Relaxed structures from a DFT study of an O vacancy in amorphous In-Ga-Zn oxide (In:Ga:Zn = 3:2:1)

They can include metastable forms and reference structures, such as a clean host or a free molecule. Learned potentials proposed many of the starting structures, and made any amorphous part.

A periodic cell (Ga24In36O101Zn12, charge +2), relaxed in HSE06:
173
Lattice="13.0751 0 0 0 13.0751 0 0 0 13.0751" pbc="T T T"
O 6.51 2.978 0.108
O 9.948 2.95 0.081
In 7.83 7.38 0.255
O 11.652 0.42 0.384
Zn 2.624 2.564 0.531
In 12.228 2.359 0.742
Zn 12.573 7.353 0.714
O 1.088 1.324 0.774
In 8.187 1.966 0.775
O 4.212 6.084 0.853
O 6.037 8.563 0.862
O 10.724 11.078 0.907
O 0.914 11.707 0.93
In 9.385 4.754 0.965
In 7.102 12.164 1.049
O 7.428 5.543 1.153
In 5.66 4.481 1.301
O 3.186 9.087 1.263
O 3.449 0.097 1.461
In 12.588 10.211 1.469
Ga 4.513 7.758 1.576
Ga 9.606 9.613 1.568
O 11.197 8.428 1.726
O 9.107 0.485 1.893
O 4.02 3.141 1.988
Ga 1.64 0.009 2.135
O 6.621 0.842 2.071
O 8.005 10.758 2.181
Zn 4.757 1.265 2.28
O 0.529 6.763 2.292
O 8.587 8.092 2.334
O 10.928 5.241 2.356
In 10.819 12.581 2.409
O 8.626 3.258 2.602
O 12.454 2.916 2.674
Ga 3.322 10.346 2.69
In 6.792 9.125 2.922
O 5.141 10.646 2.915
In 13.038 4.901 2.995
O 12.693 12.955 3.132
In 10.249 7.072 3.185
O 5.369 7.59 3.254
O 5.618 4.688 3.447
O 10.263 10.322 3.427
O 2.27 11.705 3.373
O 1.62 1.317 3.538
O 0.045 9.85 3.487
O 1.887 4.441 3.628
In 8.282 1.137 3.748
Zn 10.242 3.899 3.736
Ga 3.703 4.149 3.723
In 1.13 7.986 3.77
O 2.905 9.04 3.94
Zn 7.557 4.372 3.978
Ga 12.816 1.603 4.129
Zn 8.636 11.245 4.102
O 4.655 0.624 4.269
O 9.089 5.637 4.285
O 9.854 12.867 4.313
Ga 11.508 9.584 4.513
Ga 5.387 6.293 4.57
In 5.479 11.744 4.597
Ga 2.93 1.21 4.737
O 10.981 2.432 4.793
O 11.511 7.779 4.751
O 7.363 9.867 4.819
In 0.649 11.677 4.757
O 7.269 12.646 4.933
O 7.451 2.577 5.003
O 12.267 5.026 5.036
O 3.764 5.669 5.071
O 3.714 2.873 5.164
Zn 1.585 4.228 5.495
O 12.681 0.232 5.693
In 5.577 2.007 5.691
O 0.454 2.655 5.684
O 1.349 7.418 5.688
Ga 3.04 9.514 5.701
O 6.693 5.957 5.807
O 11.941 10.724 5.892
Ga 11.827 3.482 6.033
O 4.299 10.935 6.075
O 2.354 0.278 6.185
O 1.554 10.427 6.225
In 10.737 12.666 6.189
In 8.774 6.252 6.299
In 12.605 6.619 6.391
Ga 8.133 9.683 6.495
O 9.213 4.192 6.622
O 4.047 8.281 6.579
O 9.127 8.239 6.787
O 8.962 0.943 6.94
O 9.246 11.185 6.889
Zn 0.779 1.143 6.974
Ga 8.271 2.681 6.978
In 2.987 6.483 6.971
O 1.265 5.152 7.15
O 5.629 0.356 7.153
In 7.529 12.461 7.152
O 6.419 2.987 7.405
O 10.725 6.274 7.525
In 3.592 12.403 7.506
Zn 6.238 5.101 7.586
In 0.047 10.084 7.623
O 6.818 10.456 7.552
O 11.764 3.618 7.835
In 5.053 9.517 7.894
O 12.862 7.986 8.002
O 4.398 5.261 8.055
O 11.053 12.947 8.308
O 7.807 5.925 8.536
In 10.612 8.082 8.536
In 9.96 4.546 8.589
In 0.581 3.893 8.695
O 0.652 1.727 8.781
O 3.632 10.764 8.812
O 0.899 11.711 8.788
O 3.642 0.821 8.928
In 5.57 1.642 8.905
O 8.927 2.687 8.865
O 11.424 10.013 8.867
Zn 9.925 11.261 8.884
Ga 9.654 1.018 8.984
O 2.672 7.327 8.962
O 5.622 7.92 9.102
O 8.371 12.685 9.265
Ga 7.345 7.351 9.621
O 8.848 8.472 9.628
In 12.641 0.113 9.727
Ga 4.016 4.492 9.657
O 2.394 3.658 9.754
In 0.793 7.319 9.869
Ga 2.132 10.88 9.909
O 5.259 3.259 10.122
Ga 4.111 7.436 10.095
O 0.243 5.337 10.161
In 2.397 1.692 10.285
O 1.034 9.402 10.358
O 10.655 1.06 10.632
O 10.422 4.732 10.557
O 11.569 7.707 10.572
O 6.076 0.647 10.668
Ga 7.349 12.457 10.841
O 7.101 10.627 10.866
O 9.968 10.777 10.906
O 4.176 5.795 10.989
In 12.036 9.793 11.007
O 1.065 0.458 11.174
Ga 8.603 9.524 11.153
Zn 10.709 2.94 11.285
O 7.042 7.859 11.411
O 4.021 8.723 11.412
Ga 10.94 6.211 11.523
O 12.301 11.823 11.455
O 2.668 11.167 11.659
Zn 5.505 2.252 11.757
O 12.594 3.085 11.945
Ga 0.423 4.685 11.89
O 1.803 7.096 11.971
O 3.636 1.589 12.084
In 5.74 9.585 12.079
In 10.34 12.475 12.159
In 2.146 9.156 12.385
O 8.254 12.962 12.441
Ga 3.041 5.853 12.485
In 3.783 12.623 12.593
O 12.286 5.789 12.743
O 9.586 6.361 12.749
Ga 0.299 12.898 12.72
O 2.033 4.331 12.77
O 0.048 9.107 12.89
O 5.53 11.547 12.917
O 8.783 9.242 12.959

A periodic cell (Ga24In36O101Zn12, charge +2), relaxed in r2SCAN:
173
Lattice="13.0751 0 0 0 13.0751 0 0 0 13.0751" pbc="T T T"
O 6.526 3.075 0.106
O 9.914 3.056 0.225
In 7.682 7.421 0.169
O 11.601 0.502 0.422
Zn 0.072 7.244 0.401
Zn 2.562 2.594 0.526
In 12.091 2.496 0.667
O 1.026 1.363 0.768
O 5.904 8.601 0.824
O 4.075 6.112 0.856
O 0.798 11.717 0.939
In 9.285 4.926 1.036
In 6.959 12.054 1.043
O 7.268 5.642 1.051
O 10.592 11.239 1.086
In 8.071 2.115 1.172
O 3.112 9.171 1.235
In 5.568 4.523 1.286
Ga 9.425 9.665 1.41
O 3.456 13.021 1.361
In 12.459 10.228 1.513
Ga 4.389 7.79 1.559
O 6.5 0.8 1.78
O 3.96 3.102 1.926
O 10.976 8.761 1.951
Ga 1.678 13.053 2.061
Zn 4.696 1.221 2.184
O 0.569 6.918 2.238
O 8.423 8.106 2.186
O 8.049 10.779 2.224
O 9.222 0.893 2.378
In 10.964 12.905 2.404
O 10.831 5.48 2.455
O 12.446 3.078 2.587
O 8.447 3.694 2.62
Ga 3.314 10.429 2.664
O 5.147 10.708 2.817
In 12.904 5.11 2.94
In 6.698 9.088 2.902
O 12.871 0.129 3.195
O 1.98 1.46 3.293
In 10.09 7.348 3.312
O 5.202 7.612 3.255
O 5.447 4.726 3.413
O 2.257 11.772 3.39
O 1.752 4.35 3.553
O 12.888 10.076 3.603
Ga 0.221 1.885 3.728
Ga 3.6 4.074 3.699
Zn 10.022 4.235 3.831
In 0.9 8.124 3.859
O 2.76 9.111 3.877
Zn 8.67 11.234 4.042
Zn 7.371 4.503 4.124
O 4.793 0.518 4.197
In 8.882 1.199 4.441
O 9.002 5.897 4.407
O 10.191 12.468 4.353
O 9.622 9.532 4.506
Ga 5.189 6.304 4.565
In 5.645 11.634 4.618
Ga 3.087 1.094 4.657
O 10.544 2.599 4.723
O 11.826 7.73 4.688
Ga 11.411 9.543 4.754
O 7.041 9.875 4.819
In 0.702 11.703 4.857
O 7.454 12.608 4.949
O 7.471 2.667 5.036
O 12.264 4.961 5.041
O 3.773 2.789 5.114
O 3.599 5.592 5.078
Zn 1.393 4.304 5.408
O 0.34 2.557 5.478
In 5.644 1.937 5.639
O 6.569 5.808 5.718
O 1.367 7.456 5.739
Ga 3.053 9.428 5.653
Ga 11.702 3.36 5.909
O 12.733 0.017 5.992
O 4.316 10.876 6.027
O 2.344 0.238 6.067
O 11.983 10.562 6.126
Ga 8.301 9.69 6.241
O 1.655 10.418 6.301
In 8.631 6.283 6.439
In 12.602 6.571 6.429
In 10.86 12.444 6.365
O 4.127 8.181 6.452
O 8.953 0.977 6.719
O 9.146 4.241 6.682
Zn 0.821 1.168 6.921
Ga 8.23 2.708 7.037
In 2.938 6.462 6.96
O 9.046 8.228 6.972
O 9.309 11.17 7.027
O 5.618 0.296 7.13
O 1.202 5.107 7.119
In 7.553 12.43 7.188
O 6.372 2.936 7.448
O 6.943 10.41 7.447
In 3.522 12.307 7.445
Zn 6.143 5.007 7.552
O 10.745 6.262 7.574
O 11.747 3.502 7.727
In 5.161 9.503 7.722
In 0.169 10.007 7.724
O 12.846 7.946 8.045
O 4.337 5.259 8.076
O 7.681 5.909 8.484
O 10.981 12.971 8.488
In 10.041 4.51 8.583
In 10.611 8.093 8.572
O 0.676 1.708 8.733
In 0.535 3.852 8.663
O 3.705 10.681 8.772
O 0.999 11.712 8.79
O 3.577 0.735 8.895
In 5.51 1.553 8.915
O 8.929 2.662 8.861
O 2.592 7.337 8.926
O 11.472 10.021 8.943
Zn 9.917 11.233 8.947
O 5.575 7.925 9.027
Ga 9.614 1.021 9.192
O 8.252 12.778 9.292
Ga 7.277 7.329 9.587
In 12.705 0.062 9.701
Ga 3.974 4.474 9.675
O 2.333 3.674 9.767
O 8.865 8.328 9.751
In 0.735 7.318 9.891
Ga 2.235 10.84 9.882
Ga 4.07 7.448 10.008
O 5.197 3.208 10.12
O 0.168 5.322 10.111
In 2.398 1.697 10.269
O 1.042 9.422 10.365
O 10.329 4.775 10.588
O 11.614 7.704 10.635
O 7.017 10.587 10.68
O 5.91 0.577 10.768
O 10.477 1.125 10.83
O 9.932 10.798 10.904
Ga 7.246 12.418 10.896
O 4.055 5.825 10.969
In 12.029 9.822 11.038
Ga 8.544 9.58 11.061
O 1.04 0.491 11.18
O 3.893 8.716 11.337
Zn 10.504 3.007 11.376
O 6.843 7.785 11.352
O 12.24 11.873 11.5
Ga 10.896 6.242 11.579
O 2.674 11.233 11.625
Zn 5.524 2.298 11.807
O 12.5 3.021 11.807
Ga 0.35 4.593 11.803
In 5.659 9.538 11.96
O 3.606 1.675 12.082
O 1.657 7.143 12.121
In 10.266 12.504 12.213
In 2.119 9.286 12.399
In 3.884 12.698 12.444
Ga 2.954 5.865 12.479
O 8.197 12.791 12.492
O 1.946 4.333 12.733
Ga 0.259 12.969 12.733
O 12.26 5.695 12.766
O 9.554 6.502 12.777
O 5.517 11.474 12.772
O 13.06 9.152 12.917
O 8.565 9.363 12.873

A periodic cell (Ga24In36O101Zn12, charge +2), relaxed in HSE06:
173
Lattice="13.0751 0 0 0 13.0751 0 0 0 13.0751" pbc="T T T"
O 6.513 3.064 0.138
O 9.895 3.063 0.247
In 7.687 7.426 0.166
O 11.589 0.505 0.418
Zn 0.084 7.245 0.415
Zn 2.57 2.58 0.52
In 12.073 2.488 0.682
O 1.021 1.361 0.773
O 4.089 6.112 0.84
O 5.906 8.607 0.813
O 0.774 11.726 0.94
In 9.278 4.934 1.035
O 7.266 5.643 1.013
In 6.975 12.057 0.99
O 10.59 11.25 1.11
In 8.06 2.141 1.222
O 3.107 9.159 1.236
In 5.57 4.531 1.282
Ga 9.414 9.671 1.423
O 3.438 13.023 1.385
Ga 4.396 7.79 1.543
In 12.443 10.232 1.508
O 6.514 0.779 1.759
O 3.966 3.095 1.925
O 10.957 8.778 1.978
Ga 1.657 13.046 2.07
Zn 4.711 1.209 2.187
O 8.412 8.11 2.196
O 8.027 10.791 2.206
O 0.546 6.913 2.266
O 9.239 0.942 2.413
In 10.95 12.918 2.405
O 10.823 5.481 2.456
O 12.461 3.086 2.58
O 8.429 3.733 2.626
Ga 3.296 10.399 2.678
O 5.117 10.682 2.843
In 6.688 9.093 2.896
In 12.9 5.108 2.956
O 12.851 0.147 3.181
O 5.2 7.612 3.241
O 1.982 1.432 3.316
In 10.082 7.341 3.305
O 5.432 4.731 3.394
O 2.225 11.743 3.381
O 1.756 4.34 3.556
O 12.873 10.062 3.593
Ga 0.233 1.889 3.718
Ga 3.601 4.058 3.69
Zn 10.008 4.25 3.84
In 0.884 8.118 3.878
O 2.739 9.098 3.897
Zn 8.659 11.255 4.027
Zn 7.358 4.513 4.145
O 4.803 0.506 4.206
O 9.014 5.917 4.432
O 10.19 12.485 4.36
In 8.9 1.205 4.474
Ga 5.176 6.296 4.541
O 9.606 9.559 4.511
In 5.652 11.624 4.611
Ga 3.103 1.089 4.669
O 10.532 2.627 4.75
O 11.802 7.727 4.689
Ga 11.392 9.532 4.738
O 7.038 9.881 4.801
In 0.691 11.667 4.838
O 7.473 2.663 5.038
O 12.28 4.959 5.046
O 7.446 12.611 4.954
O 3.81 2.777 5.097
O 3.603 5.59 5.087
Zn 1.394 4.318 5.411
O 0.342 2.544 5.47
In 5.665 1.921 5.635
O 6.562 5.812 5.691
O 1.334 7.381 5.719
Ga 3.062 9.464 5.657
Ga 11.728 3.357 5.906
O 4.316 10.899 6.027
O 12.756 13.046 5.983
O 2.4 0.252 6.104
O 11.963 10.537 6.119
Ga 8.308 9.693 6.221
O 1.611 10.377 6.269
In 12.583 6.565 6.434
In 10.88 12.411 6.357
In 8.615 6.293 6.453
O 4.091 8.21 6.485
O 8.937 0.988 6.723
O 9.121 4.264 6.717
Zn 0.834 1.143 6.905
In 2.924 6.468 6.958
O 9.044 8.232 6.963
O 9.309 11.175 7.012
O 5.647 0.315 7.145
Ga 8.23 2.719 7.05
O 1.207 5.094 7.132
In 7.568 12.427 7.176
O 6.373 2.946 7.44
O 6.931 10.417 7.416
Zn 6.122 5.027 7.537
In 3.607 12.35 7.461
O 10.744 6.269 7.588
O 11.773 3.514 7.72
In 5.159 9.514 7.728
In 0.147 10 7.71
O 12.84 7.948 8.037
O 4.321 5.276 8.082
O 7.636 5.956 8.465
O 11.01 12.975 8.473
In 10.08 4.498 8.575
In 10.597 8.094 8.573
O 0.689 1.693 8.721
In 0.561 3.837 8.664
O 3.7 10.701 8.758
O 0.973 11.67 8.804
O 3.624 0.742 8.923
In 5.533 1.601 8.916
O 8.961 2.655 8.855
O 2.573 7.336 8.928
O 11.463 10.008 8.938
Zn 9.923 11.239 8.949
O 5.556 7.964 9.049
Ga 9.639 1.014 9.18
O 8.315 12.733 9.269
Ga 7.262 7.358 9.583
In 12.729 0.048 9.689
Ga 3.967 4.483 9.676
O 8.856 8.345 9.743
O 2.349 3.639 9.758
In 0.715 7.309 9.874
Ga 2.231 10.813 9.873
Ga 4.047 7.461 10.007
O 5.195 3.232 10.133
O 0.202 5.306 10.111
In 2.418 1.678 10.274
O 1.042 9.396 10.375
O 10.336 4.776 10.575
O 11.611 7.703 10.625
O 6.035 0.64 10.711
O 7.032 10.593 10.699
O 10.462 1.122 10.831
O 9.957 10.777 10.921
Ga 7.29 12.422 10.862
O 4.034 5.839 10.959
In 12.039 9.821 11.027
Ga 8.554 9.579 11.073
O 1.027 0.513 11.179
O 3.893 8.735 11.334
Zn 10.481 3.007 11.395
O 6.856 7.809 11.355
O 12.247 11.875 11.489
Ga 10.893 6.243 11.572
O 2.646 11.219 11.621
Zn 5.551 2.283 11.801
O 12.474 3.039 11.845
Ga 0.343 4.594 11.811
In 5.661 9.542 11.952
O 3.629 1.619 12.077
O 1.666 7.146 12.146
In 10.283 12.5 12.198
In 2.113 9.27 12.398
Ga 2.952 5.86 12.479
In 3.829 12.656 12.494
O 8.223 12.75 12.47
O 1.95 4.326 12.718
O 12.263 5.716 12.749
Ga 0.249 12.979 12.733
O 9.55 6.492 12.771
O 5.497 11.479 12.764
O 13.055 9.159 12.924
O 8.587 9.346 12.879

A periodic cell (Ga24In36O101Zn12, charge +2), relaxed in r2SCAN:
173
Lattice="13.0751 0 0 0 13.0751 0 0 0 13.0751" pbc="T T T"
O 9.839 2.874 0.026
O 6.374 2.95 0.076
In 7.724 7.4 0.289
O 11.563 0.401 0.461
Zn 2.499 2.577 0.551
In 8.059 1.86 0.663
Zn 12.566 7.343 0.718
O 4.122 6.088 0.79
O 5.947 8.627 0.848
O 0.974 1.369 0.925
In 12.058 2.359 0.854
In 9.245 4.69 0.87
O 10.671 11.052 0.931
O 0.88 11.702 0.942
In 6.898 12.053 1.056
O 7.306 5.543 1.179
O 3.083 9.069 1.245
In 5.521 4.467 1.265
O 3.405 0.101 1.442
Ga 4.434 7.761 1.517
In 12.551 10.188 1.469
Ga 9.543 9.611 1.577
O 11.123 8.39 1.709
O 9.085 0.498 1.888
O 3.902 3.149 2.022
O 6.525 0.781 2.052
O 7.957 10.78 2.221
Ga 1.633 13.048 2.155
Zn 4.671 1.289 2.308
O 10.861 5.125 2.288
O 0.443 6.679 2.32
O 8.502 8.096 2.33
In 10.771 12.561 2.44
O 8.522 3.255 2.452
Ga 3.293 10.332 2.645
O 5.117 10.721 2.823
O 12.132 2.737 2.927
In 6.716 9.133 2.928
In 12.888 4.829 3.071
In 10.177 6.999 3.081
O 12.699 12.843 3.138
O 5.284 7.61 3.203
O 5.524 4.729 3.44
O 2.248 11.67 3.382
O 13.053 9.711 3.488
O 10.209 10.304 3.451
O 1.665 1.247 3.632
Zn 10.119 3.818 3.634
In 8.15 1.07 3.651
O 1.708 4.267 3.686
Zn 7.446 4.423 3.677
In 1.212 7.901 3.738
Ga 3.58 4.165 3.752
O 2.905 9.065 3.956
Ga 12.94 1.432 4.143
Zn 8.605 11.245 4.147
O 8.947 5.61 4.176
O 4.658 0.677 4.323
O 9.832 12.88 4.358
Ga 11.414 9.46 4.524
Ga 5.303 6.35 4.561
In 5.462 11.762 4.567
In 0.572 11.479 4.703
O 7.302 2.591 4.795
O 11.277 7.669 4.78
O 7.246 9.927 4.831
Ga 2.952 1.189 4.873
O 3.625 5.739 4.934
O 7.237 12.688 4.999
O 12.037 4.938 5.062
O 10.17 2.626 5.156
O 3.621 2.929 5.221
Zn 1.38 4.063 5.545
O 12.726 0.09 5.684
O 0.111 2.552 5.7
O 1.213 7.309 5.662
Ga 3.05 9.593 5.719
In 5.492 2.108 5.847
O 6.602 6.228 5.838
O 11.876 10.6 5.903
Ga 11.536 3.446 6.111
In 8.755 6.352 6.149
O 4.279 11.014 6.063
O 1.495 10.374 6.228
In 10.759 12.504 6.201
Ga 8.501 2.73 6.267
In 12.46 6.558 6.397
O 2.512 0.502 6.49
O 4 8.243 6.497
Ga 8.019 9.732 6.519
O 8.969 4.377 6.771
O 9.019 8.293 6.813
In 2.859 6.449 6.901
O 9.144 11.23 6.897
Zn 0.705 0.998 7.042
O 8.808 1.117 7.114
O 1.103 5.061 7.135
O 6.577 3.199 7.245
In 7.44 12.534 7.217
O 5.611 0.561 7.4
Zn 6.235 5.203 7.52
O 10.594 6.274 7.539
O 6.721 10.507 7.589
In 0.062 10.027 7.724
In 3.804 12.458 7.684
O 11.494 3.555 7.929
O 4.345 5.248 7.922
In 5.013 9.423 7.87
O 12.774 7.937 7.999
O 10.967 12.984 8.27
In 10.521 8.086 8.545
In 0.398 3.836 8.713
In 9.627 4.598 8.712
O 7.701 5.839 8.744
O 3.501 10.573 8.666
O 0.542 1.699 8.793
O 11.325 10.02 8.847
O 0.717 11.75 8.792
O 2.573 7.257 8.899
Zn 9.856 11.288 8.91
Ga 9.59 1.067 8.986
In 6.647 2.165 9.054
O 5.559 7.846 9.097
O 8.334 12.682 9.292
O 8.711 2.663 9.383
Ga 3.964 4.446 9.514
O 2.378 3.543 9.554
O 3.188 12.963 9.617
Ga 7.26 7.317 9.713
O 8.758 8.45 9.674
In 12.526 0.118 9.793
In 0.706 7.309 9.867
Ga 2.192 11.235 9.851
Ga 4.007 7.388 10.035
O 5.247 3.28 10.052
In 2.334 1.636 10.247
O 0.207 5.283 10.186
O 0.95 9.431 10.269
O 6.169 0.807 10.6
O 10.63 1.015 10.641
O 10.37 4.74 10.602
O 11.492 7.703 10.578
O 7.028 10.633 10.837
O 4.061 5.728 10.901
O 9.902 10.787 10.913
Ga 7.264 12.466 10.852
In 12.008 9.801 10.981
Ga 8.54 9.544 11.166
O 0.895 0.597 11.284
Zn 10.617 2.913 11.257
O 3.932 8.643 11.388
Ga 10.856 6.238 11.55
O 6.919 7.858 11.459
O 12.233 11.812 11.529
Zn 5.338 2.262 11.702
O 2.554 11.146 11.677
Ga 0.314 4.666 11.931
O 1.693 7.074 11.946
In 5.626 9.581 12.013
O 3.517 1.654 12.099
O 12.461 3.087 12.058
In 10.26 12.448 12.206
In 2.047 9.165 12.27
Ga 2.956 5.834 12.412
In 3.641 12.664 12.515
O 8.152 12.931 12.489
O 1.953 4.315 12.759
O 12.195 5.798 12.768
O 9.48 6.374 12.766
O 5.409 11.578 12.792
Ga 0.201 12.919 12.784
O 13.058 9.079 12.888
O 8.688 9.275 12.976

A periodic cell (Ga24In36O101Zn12, charge +2), relaxed in HSE06:
173
Lattice="13.0751 0 0 0 13.0751 0 0 0 13.0751" pbc="T T T"
O 9.8 2.889 0.026
O 6.352 2.925 0.11
In 7.734 7.402 0.282
O 11.555 0.404 0.447
Zn 2.507 2.57 0.545
In 8.056 1.879 0.698
Zn 12.568 7.354 0.736
O 4.13 6.086 0.782
O 5.956 8.619 0.844
O 0.972 1.366 0.919
In 12.068 2.341 0.861
In 9.24 4.7 0.878
O 10.672 11.064 0.943
O 0.865 11.715 0.931
In 6.92 12.059 1.032
O 7.301 5.544 1.139
O 3.097 9.064 1.24
In 5.524 4.473 1.265
O 3.398 0.113 1.445
Ga 4.442 7.758 1.51
In 12.547 10.203 1.458
Ga 9.544 9.61 1.577
O 11.12 8.4 1.723
O 9.1 0.54 1.919
O 3.912 3.154 2.026
O 6.539 0.762 2.052
Ga 1.629 13.04 2.147
O 7.946 10.78 2.205
Zn 4.682 1.289 2.31
O 10.857 5.139 2.301
O 0.435 6.678 2.342
O 8.502 8.096 2.329
In 10.755 12.56 2.449
O 8.514 3.287 2.458
Ga 3.286 10.299 2.66
O 12.147 2.746 2.915
In 6.715 9.131 2.922
O 5.099 10.689 2.859
In 12.887 4.83 3.071
In 10.17 7.007 3.085
O 12.678 12.848 3.132
O 5.283 7.612 3.2
O 5.527 4.739 3.427
O 10.201 10.312 3.446
O 2.223 11.642 3.358
O 13.04 9.721 3.473
O 1.664 1.222 3.633
Zn 10.102 3.83 3.638
In 8.13 1.04 3.671
O 1.709 4.265 3.682
Zn 7.44 4.425 3.699
Ga 3.582 4.157 3.761
In 1.172 7.905 3.758
O 2.87 9.043 3.965
Ga 12.944 1.425 4.132
Zn 8.593 11.232 4.145
O 8.951 5.624 4.192
O 4.661 0.66 4.312
O 9.829 12.879 4.372
Ga 11.409 9.465 4.502
Ga 5.298 6.347 4.551
In 5.446 11.759 4.569
In 0.57 11.477 4.692
O 7.308 2.567 4.811
O 11.28 7.678 4.767
O 7.264 9.893 4.82
Ga 2.964 1.191 4.862
O 3.635 5.723 4.948
O 7.231 12.653 4.987
O 12.091 4.939 5.077
O 10.17 2.665 5.18
O 3.666 2.909 5.204
Zn 1.326 4.102 5.53
O 12.727 0.074 5.672
O 0.109 2.539 5.686
O 1.204 7.279 5.661
Ga 3.035 9.584 5.721
O 6.597 6.215 5.826
In 5.501 2.08 5.862
O 11.87 10.588 5.892
O 4.254 11.005 6.04
Ga 11.558 3.448 6.112
In 8.738 6.356 6.155
O 1.469 10.355 6.213
In 10.771 12.469 6.191
Ga 8.507 2.738 6.276
In 12.455 6.571 6.406
O 2.515 0.498 6.47
O 3.978 8.247 6.517
Ga 8.011 9.727 6.514
O 8.924 4.392 6.802
O 8.995 8.284 6.827
In 2.866 6.441 6.913
O 9.132 11.23 6.888
Zn 0.714 1.001 7.023
O 8.77 1.133 7.139
O 1.122 5.058 7.151
In 7.436 12.531 7.215
O 5.595 0.504 7.333
O 6.558 3.178 7.264
Zn 6.237 5.204 7.521
O 10.591 6.293 7.529
O 6.702 10.502 7.564
In 0.05 10.019 7.715
In 3.801 12.452 7.652
O 11.524 3.597 7.92
O 4.348 5.255 7.943
In 5.005 9.421 7.872
O 12.774 7.938 8.004
O 10.967 12.983 8.248
In 10.512 8.086 8.555
O 3.505 10.583 8.65
In 0.429 3.833 8.715
In 9.657 4.62 8.706
O 0.534 1.698 8.78
O 7.697 5.846 8.765
O 11.322 10.009 8.839
O 0.698 11.719 8.809
O 2.572 7.258 8.902
Zn 9.86 11.283 8.906
Ga 9.595 1.055 8.978
In 6.713 2.252 9.104
O 5.554 7.865 9.109
O 8.348 12.67 9.286
O 8.768 2.676 9.394
O 2.41 3.504 9.544
Ga 3.976 4.442 9.527
O 3.166 12.965 9.569
Ga 7.257 7.331 9.713
O 8.755 8.463 9.676
In 12.523 0.116 9.779
Ga 2.205 11.251 9.836
In 0.714 7.303 9.867
Ga 4 7.396 10.041
O 5.292 3.326 10.091
In 2.327 1.612 10.246
O 0.247 5.272 10.188
O 0.945 9.406 10.286
O 6.224 0.839 10.577
O 10.637 1.002 10.628
O 10.385 4.759 10.591
O 11.481 7.711 10.574
Ga 7.29 12.48 10.847
O 4.046 5.736 10.899
O 7.037 10.651 10.87
O 9.913 10.784 10.918
In 12.021 9.8 10.969
Ga 8.545 9.55 11.172
O 0.864 0.618 11.272
Zn 10.593 2.917 11.266
O 3.941 8.67 11.379
O 6.931 7.875 11.461
O 12.233 11.807 11.519
Ga 10.854 6.248 11.552
Zn 5.338 2.247 11.706
O 2.549 11.157 11.664
Ga 0.307 4.67 11.938
O 1.715 7.086 11.941
In 5.635 9.58 12.021
O 3.52 1.611 12.086
O 12.429 3.114 12.094
In 10.27 12.446 12.193
In 2.049 9.168 12.257
Ga 2.954 5.833 12.414
O 8.167 12.932 12.495
In 3.636 12.636 12.551
O 1.95 4.316 12.753
O 12.209 5.831 12.751
O 9.484 6.369 12.771
O 5.405 11.569 12.815
Ga 0.19 12.924 12.772
O 13.07 9.09 12.9
O 8.707 9.263 12.976
